Relaxed structures from a DFT study of an N vacancy near the interface of Si4O5N2 on Si(001)

They can include metastable forms and reference structures, such as a clean host or a free molecule. Learned potentials proposed many of the starting structures, and made any amorphous part.

A periodic cell (H6N21O54Si154, charge -1), relaxed in r2SCAN:
235
Lattice="11.5491 0 0 0 11.5491 0 -0.5436 -0.5228 28.8671" pbc="T T T"
O 10.908 7.33 0.026
O 0.425 11.335 0.284
O 3.332 11.322 0.325
Si 10.325 11.392 0.434
Si 2.235 3.548 0.625
Si 9.329 3.831 0.562
O 5.179 6.024 0.587
Si 4.586 7.529 0.644
Si 4.976 11.249 0.615
Si 5.253 3.285 0.808
Si 9.484 7.427 0.902
Si 2.285 7.58 1.005
Si 1.87 11.342 1.11
Si 9.575 1.763 1.777
O 5.541 8.064 1.854
Si 9.564 9.55 1.906
Si 5.502 5.236 2.03
Si 1.811 5.513 2.006
Si 5.509 1.457 2.125
Si 1.855 1.823 2.213
Si 9.404 5.527 2.195
Si 5.544 9.66 2.284
Si 1.836 9.415 2.373
Si 7.604 1.71 3.251
Si 11.363 1.845 3.388
Si 7.42 5.612 3.403
Si 11.418 5.552 3.413
Si 7.637 9.642 3.367
Si 3.666 5.553 3.494
Si 11.341 9.443 3.485
Si 3.712 1.722 3.617
Si 3.699 9.565 3.741
Si 7.511 3.647 4.719
Si 7.509 7.609 4.7
Si 7.593 -0.078 4.805
Si 11.382 3.691 4.844
Si 11.363 7.494 4.801
Si 11.366 11.436 4.767
Si 3.705 3.681 4.909
Si 3.705 7.507 4.87
Si 3.647 11.45 5.049
Si 9.414 7.529 6.134
Si 1.748 3.674 6.232
Si 5.653 3.667 6.209
Si 9.42 3.694 6.158
Si 1.74 7.531 6.185
Si 5.647 7.552 6.183
Si 1.669 11.43 6.249
Si 5.665 11.421 6.219
Si 9.481 11.435 6.186
Si 9.417 5.624 7.539
Si 1.71 9.473 7.54
Si 9.443 9.475 7.512
Si 1.721 1.773 7.618
Si 5.627 1.762 7.597
Si 9.45 1.786 7.568
Si 1.741 5.622 7.577
Si 5.649 5.621 7.552
Si 5.617 9.478 7.556
Si 3.678 1.746 8.937
Si 3.695 5.627 8.92
Si 11.348 5.628 8.929
Si 3.649 9.494 8.884
Si 7.535 9.486 8.919
Si 11.353 9.485 8.909
Si 7.535 1.756 8.954
Si 11.355 1.775 8.961
Si 7.531 5.627 8.954
Si -0.189 -0.162 10.323
Si 3.66 -0.176 10.313
Si 7.519 -0.164 10.337
Si -0.192 3.691 10.299
Si 3.676 3.677 10.277
Si 7.515 3.681 10.289
Si -0.187 7.585 10.278
Si 3.653 7.59 10.266
Si 7.523 7.578 10.293
Si 9.426 3.648 11.638
Si 1.748 3.658 11.644
Si 9.453 7.607 11.645
Si 5.573 7.653 11.629
Si 1.744 -0.175 11.703
Si 5.571 -0.166 11.702
Si 9.445 -0.159 11.709
Si 5.592 3.685 11.651
Si 1.731 7.556 11.662
Si 9.463 5.619 12.867
Si 5.525 5.693 12.878
Si 1.711 5.585 12.975
Si 1.73 1.757 13.071
Si 5.563 1.765 13.055
Si 9.424 1.763 13.079
Si 1.767 9.454 13.095
Si 9.43 9.488 13.108
Si 5.618 9.505 13.151
Si 7.506 5.786 14.079
Si -0.248 5.449 14.299
Si 3.647 5.663 14.305
Si 7.477 1.74 14.438
Si -0.181 9.395 14.445
Si -0.199 1.71 14.456
Si 3.654 1.821 14.456
Si 3.681 9.475 14.525
Si 7.557 9.581 14.584
Si 7.345 3.89 15.345
Si -0.177 7.351 15.628
Si 7.572 7.498 15.693
Si -0.205 -0.238 15.819
Si 3.701 -0.093 15.835
Si 3.585 3.817 15.773
Si 3.671 7.48 15.831
Si -0.291 3.606 15.865
Si 7.595 -0.03 16.102
Si 5.598 4.488 16.81
Si 9.063 3.846 16.855
Si 5.682 6.861 16.921
Si 1.667 6.879 16.974
Si 9.505 6.969 16.993
Si 1.715 0.177 17.055
H 1.7 1.678 17.053
Si 1.67 4.376 17.1
Si 5.532 -0.023 17.349
Si 9.666 -0.082 17.496
N 9.362 5.327 17.656
O 8.241 2.696 17.772
O 5.284 10.141 18.242
O 6 3.97 18.34
O 1.373 7.818 18.292
O 10.22 1.086 18.532
N 5.587 1.367 18.455
O 5.948 7.233 18.485
O 9.531 10.165 18.454
Si 6.843 2.611 18.62
O 1.882 3.752 18.606
N 9.676 7.549 18.612
Si 9.414 5.964 19.276
Si 1.795 -0.034 19.4
Si 9.322 8.934 19.499
O 3.369 8.706 19.647
Si 4.373 9.983 19.606
N 3.504 -0.063 19.658
Si 4.485 1.362 19.832
Si 6.866 7.223 19.838
Si 1.764 8.386 19.755
Si 10.831 1.312 20.043
N 1.004 1.499 19.971
N 7.693 8.768 19.987
O 7.37 2.363 20.11
Si 1.85 3.078 20.093
O 10.74 5.539 20.106
N 7.928 5.89 20.059
N 1.123 10.004 20.074
N 3.427 2.573 20.6
O 1.29 7.155 20.773
O 10.297 9.045 20.846
O 7.537 -0.213 20.886
O 10.558 -0.003 20.931
O 10.119 2.496 20.854
H 5.861 7.178 20.905
O 5.363 9.829 20.866
O 1.257 4.319 21.054
Si 6.973 9.832 21.103
Si 0.388 5.768 21.178
Si -0.152 10.203 21.219
Si 7.02 1.284 21.287
N 5.333 1.229 21.371
Si 7.455 5.165 21.7
H 2.867 0.608 22.135
Si 3.856 1.691 22.111
O 8.884 4.32 22.099
Si 9.276 2.786 22.235
O 7.973 1.813 22.476
O 7.932 6.635 22.514
O 7.303 9.31 22.607
O 0.53 10.407 22.689
O 5.566 7.532 23.344
Si 7.177 7.82 23.257
O 10.209 2.465 23.522
Si -0.427 6.164 23.528
O 3.949 2.09 23.691
H 1.687 5.195 23.709
O 10.893 7.79 23.816
H 6.93 4.56 24.123
Si 1.028 10.906 24.176
N 0.945 5.469 24.341
O 9.785 5.617 24.33
O 2.541 -0.065 24.393
O 3.195 8.075 24.373
O 0.09 0.583 24.644
Si 4.69 7.518 24.684
N 7.837 7.752 24.849
Si 3.599 1.053 24.934
Si 10.487 1.68 24.897
N 7.149 4.938 25.048
Si 8.443 6.081 25.14
N 0.885 9.484 25.121
Si 10.908 8.722 25.157
O 4.633 6.005 25.319
O 9.795 9.891 25.306
O 4.938 0.283 25.431
O 9.208 0.897 25.521
Si 2.189 8.508 25.589
N 5.382 8.608 25.826
O 10.95 2.767 25.99
Si 1.393 5.562 25.994
Si 7.075 8.807 25.985
N 7.291 10.532 25.999
Si 5.789 5.124 26.082
O 3.047 1.952 26.163
Si 8.93 10.984 26.156
O 1.86 7.087 26.308
O 2.538 4.502 26.44
O 10.863 7.824 26.498
Si 5.969 -0.09 26.643
O 2.973 9.406 26.673
N 5.15 3.656 26.755
N 8.875 6.086 26.81
Si 3.453 3.296 27.011
N 0.032 5.23 26.986
Si 4.472 9.105 27.172
O 6.539 1.28 27.304
Si -0.366 3.6 27.337
Si 10.448 6.475 27.295
O 6.306 5.995 27.364
O 7.502 8.339 27.491
Si 7.661 6.74 27.836
O 9.3 10.972 27.751
Si 6.13 2.75 27.892
N 5.134 10.537 27.882
O 0.782 2.817 28.158
O 4.399 7.898 28.231
O 7.493 3.439 28.433
O 9.97 3.603 28.381
H 1.193 7.316 28.535
N 3.243 2.99 28.731

A periodic cell (H6N21O54Si154, net moment 1 μB), relaxed in r2SCAN:
235
Lattice="11.5491 0 0 0 11.5491 0 -0.5436 -0.5228 28.8671" pbc="T T T"
O 10.921 7.332 0.053
O 0.426 11.334 0.281
O 3.334 11.32 0.318
Si 10.328 11.392 0.447
Si 2.24 3.546 0.627
Si 9.335 3.832 0.569
O 5.194 6.025 0.579
Si 4.593 7.527 0.642
Si 4.976 11.25 0.621
Si 5.259 3.285 0.816
Si 9.491 7.428 0.924
Si 2.292 7.579 1.008
Si 1.872 11.341 1.108
Si 9.579 1.764 1.782
O 5.555 8.067 1.842
Si 9.563 9.555 1.917
Si 5.509 5.24 2.029
Si 1.814 5.511 2.004
Si 5.512 1.457 2.128
Si 1.857 1.821 2.212
Si 9.404 5.524 2.204
Si 5.547 9.659 2.285
Si 1.838 9.414 2.372
Si 7.607 1.711 3.254
Si 11.367 1.846 3.39
Si 7.42 5.612 3.408
Si 11.422 5.552 3.415
Si 7.636 9.644 3.373
Si 3.67 5.553 3.491
Si 11.345 9.443 3.489
Si 3.713 1.722 3.618
Si 3.702 9.564 3.74
Si 7.512 3.648 4.722
Si 7.51 7.61 4.702
Si 7.594 -0.076 4.809
Si 11.384 3.692 4.845
Si 11.365 7.493 4.803
Si 11.368 11.436 4.768
Si 3.708 3.682 4.907
Si 3.707 7.506 4.868
Si 3.65 11.448 5.047
Si 9.416 7.529 6.134
Si 9.483 -0.113 6.187
Si 1.751 3.676 6.231
Si 5.653 3.668 6.209
Si 9.421 3.695 6.157
Si 1.742 7.531 6.184
Si 5.647 7.553 6.183
Si 1.671 11.43 6.248
Si 5.665 11.423 6.219
Si 9.418 5.625 7.538
Si 1.711 9.473 7.539
Si 9.444 9.475 7.511
Si 1.723 1.774 7.614
Si 5.627 1.764 7.596
Si 9.451 1.787 7.566
Si 1.743 5.622 7.576
Si 5.649 5.622 7.551
Si 5.617 9.478 7.554
Si 3.678 1.748 8.933
Si 3.696 5.628 8.918
Si 11.349 5.629 8.926
Si 3.649 9.494 8.882
Si 7.535 9.487 8.916
Si 11.354 9.485 8.906
Si 7.535 1.757 8.95
Si 11.357 1.776 8.956
Si 7.531 5.628 8.952
Si -0.19 -0.16 10.317
Si 3.659 -0.174 10.308
Si 7.517 -0.162 10.331
Si -0.192 3.691 10.293
Si 3.675 3.678 10.274
Si 7.513 3.682 10.285
Si -0.187 7.587 10.275
Si 3.652 7.59 10.264
Si 7.522 7.579 10.289
Si 9.426 3.647 11.631
Si 1.746 3.658 11.639
Si 5.59 3.685 11.646
Si 9.452 7.608 11.641
Si 5.573 7.654 11.627
Si 1.743 -0.171 11.695
Si 5.569 -0.163 11.696
Si 9.444 -0.156 11.701
Si 1.729 7.558 11.659
Si 9.462 5.617 12.859
Si 5.522 5.692 12.875
Si 5.559 1.766 13.05
Si 1.707 5.585 12.969
Si 1.728 1.758 13.065
Si 9.422 1.764 13.073
Si 1.767 9.46 13.087
Si 5.614 9.509 13.144
Si 9.429 9.492 13.099
Si 7.507 5.776 14.072
Si -0.252 5.447 14.292
Si 3.642 5.663 14.298
Si -0.202 1.711 14.448
Si 7.473 1.741 14.431
Si -0.181 9.403 14.434
Si 3.65 1.822 14.451
Si 3.678 9.482 14.518
Si 7.555 9.589 14.572
Si 7.339 3.884 15.348
Si -0.173 7.359 15.61
Si 7.563 7.503 15.671
Si -0.211 -0.235 15.815
Si 3.699 -0.088 15.834
Si 3.574 3.816 15.767
Si 3.657 7.487 15.818
Si -0.294 3.602 15.86
Si 7.589 -0.025 16.096
Si 5.584 4.486 16.801
Si 9.062 3.837 16.851
Si 5.67 6.857 16.882
Si 1.709 0.187 17.047
Si 1.66 6.879 16.967
Si 9.501 6.987 16.954
H 1.696 1.687 17.06
Si 1.663 4.378 17.093
Si 5.531 -0.017 17.345
Si 9.656 -0.074 17.484
N 9.377 5.336 17.63
O 8.24 2.723 17.821
O 5.981 3.99 18.349
O 1.356 7.811 18.293
O 5.285 10.15 18.252
O 10.201 1.089 18.538
N 5.587 1.371 18.467
O 5.952 7.226 18.456
O 9.515 10.175 18.454
Si 6.824 2.631 18.631
O 1.873 3.765 18.61
N 9.675 7.559 18.594
Si 9.463 5.973 19.22
Si 1.779 -0.03 19.387
Si 9.326 8.943 19.488
O 3.357 8.707 19.642
Si 4.359 9.986 19.6
N 3.488 -0.063 19.66
Si 1.751 8.391 19.746
Si 4.468 1.36 19.829
Si 6.855 7.246 19.791
Si 10.817 1.312 20.04
N 0.987 1.509 19.974
N 7.951 5.896 20.015
N 7.694 8.759 19.988
Si 1.84 3.083 20.088
O 10.712 5.543 20.148
N 1.108 10.008 20.068
O 7.303 2.423 20.157
N 3.416 2.575 20.604
O 1.28 7.161 20.774
O 10.285 9.051 20.845
O 7.517 -0.21 20.853
O 10.546 0.005 20.943
O 10.08 2.493 20.861
H 5.878 7.118 20.883
O 5.354 9.803 20.861
O 1.249 4.325 21.058
Si 6.961 9.833 21.092
Si 0.396 5.778 21.191
Si -0.158 10.209 21.221
Si 6.979 1.27 21.279
N 5.3 1.204 21.379
Si 7.671 5.314 21.612
H 2.816 0.601 22.128
Si 3.817 1.67 22.11
O 8.779 4.256 22.139
Si 9.247 2.717 22.247
O 7.929 1.778 22.487
O 7.918 6.668 22.502
O 7.302 9.317 22.601
O 0.525 10.407 22.689
O 5.563 7.519 23.336
Si 7.157 7.851 23.284
O 10.169 2.464 23.539
Si -0.409 6.167 23.551
O 3.938 2.083 23.683
H 1.671 5.137 23.72
O 10.895 7.782 23.849
Si 1.028 10.911 24.176
H 7.172 4.224 24.346
O 9.766 5.608 24.295
O 2.541 -0.063 24.391
N 0.949 5.456 24.354
O 3.2 8.076 24.367
O 0.089 0.594 24.631
Si 4.689 7.516 24.69
Si 3.599 1.052 24.939
Si 10.486 1.68 24.918
N 7.83 7.737 24.854
N 7.17 4.934 25.064
N 0.89 9.492 25.122
Si 8.464 6.077 25.17
Si 10.918 8.73 25.185
O 4.648 5.999 25.307
O 9.792 9.887 25.316
O 4.942 0.286 25.427
O 9.21 0.893 25.534
Si 2.196 8.515 25.586
N 5.386 8.606 25.823
O 10.945 2.786 25.988
Si 1.408 5.563 26.007
Si 7.076 8.808 26
N 7.291 10.53 25.997
Si 5.793 5.115 26.086
O 3.05 1.957 26.16
Si 8.929 10.98 26.174
O 1.868 7.092 26.298
O 2.556 4.506 26.44
O 10.885 7.84 26.529
Si 5.968 -0.089 26.647
O 2.981 9.415 26.664
N 5.161 3.65 26.752
N 8.904 6.105 26.823
Si 3.461 3.294 27.019
N 0.045 5.237 26.997
Si 4.474 9.107 27.175
O 6.546 1.28 27.299
Si -0.358 3.606 27.348
O 6.324 6.013 27.339
Si 10.474 6.489 27.326
O 7.515 8.342 27.497
O 9.295 10.967 27.762
Si 6.139 2.746 27.903
Si 7.675 6.744 27.852
N 5.138 10.536 27.881
O 0.795 2.815 28.149
O 4.398 7.89 28.218
O 7.505 3.44 28.425
O 9.978 3.613 28.387
H 1.207 7.316 28.534
N 3.251 2.99 28.732

A periodic cell (H6N21O54Si154, charge +1), relaxed in r2SCAN:
235
Lattice="11.5491 0 0 0 11.5491 0 -0.5436 -0.5228 28.8671" pbc="T T T"
O 10.84 7.318 0.121
O 0.358 11.369 0.311
O 3.253 11.329 0.351
Si 9.202 3.836 0.51
Si 10.264 11.433 0.505
O 5.064 6.034 0.595
Si 2.089 3.593 0.721
Si 4.506 7.552 0.672
Si 4.894 11.267 0.65
Si 5.035 3.284 0.811
Si 9.423 7.471 1.014
Si 2.213 7.6 1.03
Si 1.798 11.367 1.146
Si 9.52 1.806 1.801
O 5.515 8.073 1.844
Si 5.405 5.228 2.023
Si 9.533 9.595 1.974
Si 5.43 1.478 2.137
Si 1.763 5.554 2.076
Si 9.375 5.508 2.188
Si 1.802 1.835 2.272
Si 5.51 9.666 2.291
Si 1.782 9.435 2.396
Si 7.547 1.728 3.252
Si 11.31 1.864 3.422
Si 7.37 5.584 3.375
Si 11.368 5.563 3.445
Si 7.595 9.649 3.392
Si 3.631 5.577 3.533
Si 11.311 9.462 3.533
Si 3.668 1.724 3.657
Si 3.667 9.571 3.744
Si 7.487 3.652 4.725
Si 7.491 7.592 4.685
Si 7.566 -0.064 4.812
Si 11.339 7.503 4.826
Si 11.345 11.454 4.796
Si 3.69 3.693 4.927
Si 11.364 3.704 4.87
Si 3.693 7.526 4.889
Si 3.632 11.444 5.067
Si 9.393 7.531 6.14
Si 9.462 -0.106 6.197
Si 1.741 3.683 6.243
Si 5.644 3.674 6.214
Si 9.404 3.701 6.166
Si 1.73 7.537 6.194
Si 5.647 7.555 6.183
Si 5.656 11.423 6.226
Si 1.659 -0.114 6.263
Si 5.664 5.626 7.55
Si 9.428 5.629 7.542
Si 1.72 9.475 7.545
Si 9.447 9.477 7.516
Si 1.739 1.781 7.619
Si 5.639 1.767 7.59
Si 9.464 1.794 7.571
Si 1.759 5.629 7.58
Si 5.638 9.479 7.556
Si 3.703 1.751 8.924
Si 7.551 1.759 8.939
Si 3.72 5.63 8.914
Si 7.55 5.629 8.95
Si 11.372 5.631 8.923
Si 3.672 9.493 8.876
Si 7.553 9.49 8.924
Si 11.371 9.483 8.909
Si -0.167 1.779 8.958
Si -0.139 -0.16 10.313
Si 3.704 -0.169 10.291
Si 7.557 -0.149 10.323
Si -0.137 3.697 10.29
Si 3.726 3.677 10.261
Si 7.554 3.678 10.27
Si -0.138 7.581 10.274
Si 3.701 7.59 10.255
Si 7.563 7.575 10.286
Si 9.476 3.641 11.603
Si 1.815 3.657 11.63
Si 5.644 3.682 11.632
Si 5.622 7.647 11.621
Si 9.503 7.601 11.627
Si 1.808 -0.173 11.687
Si 5.613 -0.153 11.678
Si 9.495 -0.146 11.679
Si 1.793 7.552 11.653
Si 9.519 5.601 12.831
Si 5.601 5.68 12.865
Si 5.627 1.772 13.037
Si 1.817 5.578 12.966
Si 1.811 1.759 13.058
Si 9.507 1.772 13.052
Si 1.865 9.455 13.073
Si 5.695 9.517 13.108
Si 9.498 9.498 13.056
Si 7.581 5.769 14.067
Si -0.167 5.422 14.223
Si 3.758 5.651 14.328
Si -0.11 1.708 14.438
Si 7.564 1.738 14.389
Si -0.102 9.426 14.37
Si 3.731 1.824 14.454
Si 3.794 9.467 14.503
Si 7.639 9.599 14.526
Si 7.425 3.862 15.327
Si -0.108 7.36 15.469
Si 7.649 7.527 15.634
Si -0.093 -0.244 15.797
Si 3.846 -0.102 15.805
Si -0.203 3.612 15.837
Si 3.702 3.8 15.823
Si 3.869 7.486 15.838
Si 7.746 -0.02 16.029
Si 9.161 3.848 16.805
Si 1.769 6.988 16.765
Si 5.729 4.442 16.852
Si 9.601 7.021 16.855
Si 1.854 0.162 16.995
Si 1.746 4.507 17.006
Si 5.892 6.795 16.979
H 1.848 1.668 17.11
Si 5.729 -0.034 17.262
Si 9.791 -0.08 17.468
N 9.421 5.377 17.545
O 8.418 2.723 17.81
O 1.432 8.011 18.027
O 5.569 10.102 18.142
N 5.794 1.316 18.428
O 6.158 3.935 18.392
O 10.353 1.087 18.52
O 6.427 6.963 18.528
N 9.933 7.58 18.478
O 9.619 10.188 18.458
Si 7.021 2.577 18.637
O 1.875 4.208 18.814
Si 9.803 5.984 19.087
Si 2 -0.146 19.304
O 3.623 8.623 19.332
Si 9.525 8.905 19.442
Si 2.031 8.341 19.479
Si 4.613 9.904 19.451
N 3.712 -0.161 19.552
O -0.362 5.384 19.726
Si 4.7 1.241 19.782
N 1.179 1.437 19.889
Si 7.239 7.076 19.933
Si 10.981 1.26 20.017
Si 1.204 5.327 20.015
N 7.936 8.664 20.034
N 1.386 9.886 20.031
O 7.512 2.29 20.143
Si 2.067 2.891 20.125
O 1.826 6.819 20.227
N 8.593 5.973 20.265
N 3.645 2.449 20.524
O 7.695 -0.334 20.845
O 10.8 -0.101 20.843
O 10.546 8.94 20.757
O 5.53 9.675 20.753
O 10.28 2.409 20.916
H 6.182 6.902 20.926
O 1.52 4.131 21.102
Si 7.124 9.718 21.086
Si 0.079 10.097 21.149
Si 7.175 1.148 21.267
N 5.491 1.088 21.358
Si 9.004 5.697 21.935
H 3.017 0.425 22.027
Si 3.996 1.515 22.077
O 8.769 4.118 22.201
Si 9.376 2.638 22.279
O 8.114 1.624 22.485
O 7.331 9.217 22.619
O 0.695 10.286 22.627
O 7.82 6.551 22.656
O 5.49 7.515 23.383
Si 7.094 7.799 23.376
H 1.3 5.306 23.518
O 3.949 1.993 23.624
O 10.267 2.451 23.592
Si 10.641 6.195 23.647
O 10.537 7.814 23.927
N 0.584 5.494 24.21
Si 1.004 10.813 24.154
O 2.492 -0.11 24.376
H 6.926 4.358 24.413
O 3.096 8.098 24.356
O -0.003 0.446 24.551
O 9.503 5.542 24.619
Si 4.584 7.56 24.723
Si 3.535 1.019 24.919
Si 10.513 1.612 24.949
N 7.683 7.75 24.981
N 0.762 9.414 25.097
N 6.949 4.952 25.227
Si 10.756 8.736 25.262
O 4.873 0.279 25.425
O 4.471 6.074 25.4
Si 8.203 6.09 25.406
O 9.679 9.917 25.422
O 9.19 0.926 25.592
Si 2.061 8.441 25.578
N 5.253 8.677 25.845
Si 1.139 5.502 25.878
O -0.428 2.653 26.007
O 2.947 1.934 26.109
Si 6.937 8.864 26.088
N 7.198 10.581 26.063
Si 5.578 5.179 26.214
O 1.697 6.992 26.197
O 2.281 4.411 26.292
Si 8.835 11.033 26.251
O 10.746 7.827 26.591
Si 5.861 -0.049 26.685
O 2.804 9.334 26.695
N 4.942 3.703 26.808
Si 3.249 3.295 26.984
N -0.175 5.201 26.95
N 8.696 6.16 27.02
Si 4.322 9.14 27.197
O 6.406 1.347 27.313
Si 11.024 3.561 27.335
Si 10.315 6.481 27.392
O 6.146 6.078 27.453
O 7.314 8.413 27.609
O 9.188 11.021 27.837
Si 5.931 2.782 27.947
N 4.99 10.579 27.885
Si 7.477 6.828 28.021
O 9.612 3.463 28.076
O 4.292 7.935 28.256
O 0.479 2.886 28.388
H 1.141 7.284 28.537
O 7.226 3.501 28.603
N 3.028 3.003 28.704

A periodic cell (H6N21O54Si154, charge +1), relaxed in r2SCAN:
235
Lattice="11.5491 0 0 0 11.5491 0 -0.5436 -0.5228 28.8671" pbc="T T T"
O 10.963 7.321 0.095
O 0.448 11.323 0.273
O 3.358 11.303 0.291
Si 10.352 11.384 0.467
Si 2.277 3.529 0.622
Si 9.379 3.82 0.572
O 5.223 6.007 0.568
Si 4.626 7.512 0.623
Si 5 11.231 0.601
Si 5.306 3.267 0.827
Si 9.521 7.423 0.951
Si 2.326 7.568 1.001
Si 1.9 11.328 1.093
Si 9.607 1.757 1.792
O 5.597 8.06 1.811
Si 9.584 9.552 1.931
Si 5.537 5.232 2.026
Si 1.84 5.499 1.993
Si 5.539 1.431 2.126
Si 1.882 1.806 2.203
Si 9.425 5.509 2.212
Si 5.57 9.647 2.271
Si 1.861 9.404 2.362
Si 7.629 1.701 3.254
Si 11.396 1.838 3.392
Si 11.449 5.543 3.412
Si 7.439 5.605 3.41
Si 7.65 9.639 3.374
Si 3.692 5.542 3.483
Si 11.372 9.435 3.49
Si 3.735 1.71 3.61
Si 3.724 9.551 3.728
Si 7.524 3.639 4.719
Si 7.524 7.605 4.701
Si 7.61 -0.082 4.81
Si 11.404 3.685 4.843
Si 11.383 7.485 4.8
Si 11.388 11.429 4.768
Si 3.723 3.672 4.901
Si 3.722 7.496 4.861
Si 3.665 11.436 5.038
Si 9.43 7.524 6.129
Si 1.767 3.67 6.228
Si 5.664 3.663 6.205
Si 9.435 3.69 6.151
Si 1.757 7.524 6.181
Si 5.658 7.547 6.178
Si 1.689 11.423 6.245
Si 5.677 11.418 6.214
Si 9.499 11.43 6.183
Si 5.654 5.617 7.547
Si 9.424 5.62 7.532
Si 1.719 9.467 7.535
Si 5.622 9.474 7.548
Si 9.452 9.47 7.506
Si 1.732 1.769 7.612
Si 5.633 1.76 7.59
Si 9.459 1.783 7.56
Si 1.751 5.618 7.573
Si 3.686 1.746 8.93
Si 7.54 1.755 8.942
Si 3.7 5.626 8.916
Si 7.535 5.625 8.946
Si 11.352 5.626 8.921
Si 3.655 9.492 8.878
Si 7.54 9.485 8.908
Si 11.358 9.483 8.901
Si 11.361 1.774 8.951
Si -0.193 -0.162 10.311
Si 3.662 -0.175 10.302
Si 7.516 -0.164 10.322
Si 3.674 3.676 10.271
Si 7.51 3.679 10.277
Si 11.352 3.689 10.289
Si -0.191 7.585 10.268
Si 3.651 7.589 10.26
Si 7.519 7.579 10.281
Si 9.417 3.647 11.626
Si 1.741 3.655 11.631
Si 5.588 3.687 11.642
Si 9.445 7.611 11.634
Si 5.571 7.656 11.621
Si 1.741 -0.169 11.682
Si 5.57 -0.162 11.691
Si 9.436 -0.156 11.695
Si 1.724 7.559 11.651
Si 9.445 5.622 12.851
Si 5.517 5.696 12.869
Si 5.548 1.768 13.043
Si 1.7 5.585 12.955
Si 1.716 1.755 13.058
Si 9.403 1.764 13.068
Si 1.759 9.466 13.074
Si 5.607 9.511 13.14
Si 9.413 9.494 13.094
Si 7.495 5.785 14.078
Si -0.266 5.446 14.272
Si 3.633 5.666 14.284
Si -0.222 1.704 14.435
Si 7.454 1.746 14.432
Si 3.636 1.82 14.442
Si -0.192 9.425 14.416
Si 3.665 9.49 14.508
Si 7.541 9.591 14.578
Si 7.316 3.892 15.351
Si -0.147 7.372 15.567
Si 3.56 3.817 15.748
Si 7.55 7.507 15.691
Si -0.255 -0.23 15.821
Si 3.667 -0.088 15.831
Si 11.241 3.598 15.836
Si 3.654 7.494 15.799
Si 7.539 -0.02 16.101
Si 9.049 3.824 16.835
Si 5.556 4.489 16.8
Si 1.663 6.883 16.943
Si 5.642 6.855 16.896
Si 9.54 7.025 16.904
Si 1.671 0.202 17.033
H 1.667 1.702 17.054
Si 1.647 4.383 17.057
Si 5.476 -0.016 17.361
Si 9.59 -0.066 17.482
N 9.43 5.34 17.609
O 8.212 2.76 17.846
O 1.326 7.815 18.27
O 5.214 10.162 18.291
O 5.942 4.001 18.356
N 5.525 1.389 18.469
O 5.844 7.195 18.497
O 9.421 10.188 18.463
O 10.123 1.089 18.556
Si 6.781 2.641 18.637
O 1.843 3.777 18.584
N 9.683 7.586 18.586
Si 9.323 6.033 19.123
Si 1.708 -0.007 19.368
Si 9.254 8.96 19.494
Si 4.281 10.003 19.636
N 3.412 -0.041 19.685
Si 1.651 8.426 19.72
O 3.262 8.73 19.7
Si 4.393 1.391 19.822
Si 6.728 7.221 19.838
Si 10.738 1.334 20.049
N 0.905 1.535 19.961
N 7.851 5.871 19.97
N 7.624 8.717 19.999
N 1.004 10.034 20.041
Si 1.755 3.095 20.05
O 7.26 2.411 20.16
N 3.329 2.615 20.612
O 10.2 5.706 20.618
O 1.077 7.18 20.725
O 7.433 -0.224 20.828
O 10.004 2.533 20.872
O 1.022 4.373 20.938
O 10.199 9.088 20.86
O 5.287 9.785 20.89
O 10.479 0.047 20.986
H 5.801 7.106 20.962
Si 6.898 9.819 21.094
Si -0.228 10.241 21.233
Si 6.908 1.258 21.267
Si 0.305 5.826 21.307
N 5.227 1.232 21.366
Si 8.582 5.592 21.465
H 2.725 0.654 22.138
Si 3.752 1.696 22.114
O 8.602 4.202 22.217
Si 9.175 2.669 22.275
O 8.183 6.792 22.424
O 7.869 1.725 22.489
O 7.293 9.324 22.6
O 0.501 10.415 22.683
O 5.708 7.397 23.334
Si 7.273 7.852 23.279
O 10.123 2.448 23.546
O 3.93 2.095 23.683
Si -0.338 6.159 23.665
H 1.759 5.16 23.758
O 10.945 7.759 23.93
Si 1.046 10.921 24.167
H 7.196 4.3 24.283
O 9.807 5.564 24.293
O 3.289 8.036 24.322
O 2.561 -0.056 24.376
N 1.019 5.421 24.397
O 0.109 0.609 24.62
Si 4.777 7.465 24.668
N 7.934 7.73 24.844
Si 3.623 1.051 24.941
Si 10.501 1.685 24.933
N 7.23 4.929 25.072
N 0.955 9.488 25.099
Si 8.523 6.058 25.207
Si 10.982 8.742 25.249
O 4.701 5.958 25.301
O 4.972 0.281 25.412
O 9.858 9.898 25.354
Si 2.28 8.51 25.536
O 9.242 0.895 25.569
N 5.46 8.565 25.795
O 10.97 2.815 25.972
Si 7.141 8.795 25.988
N 7.332 10.518 25.978
Si 5.848 5.09 26.099
Si 1.482 5.563 26.054
O 3.085 1.955 26.165
Si 8.962 10.979 26.201
O 1.933 7.103 26.273
O 2.627 4.513 26.48
Si 6.002 -0.104 26.633
O 10.954 7.864 26.596
O 3.066 9.418 26.598
N 5.214 3.629 26.76
N 8.973 6.103 26.844
Si 3.514 3.278 27.039
N 0.102 5.245 27.014
Si 4.538 9.077 27.149
O 6.582 1.258 27.292
O 6.386 5.998 27.339
Si -0.314 3.607 27.352
Si 10.537 6.497 27.372
O 7.573 8.331 27.485
O 9.299 10.961 27.788
Si 6.189 2.721 27.912
Si 7.727 6.738 27.868
N 5.185 10.507 27.864
O 0.849 2.807 28.125
O 4.425 7.855 28.179
O 7.562 3.416 28.408
O 10.034 3.612 28.402
H 1.25 7.308 28.523
N 3.297 2.965 28.742
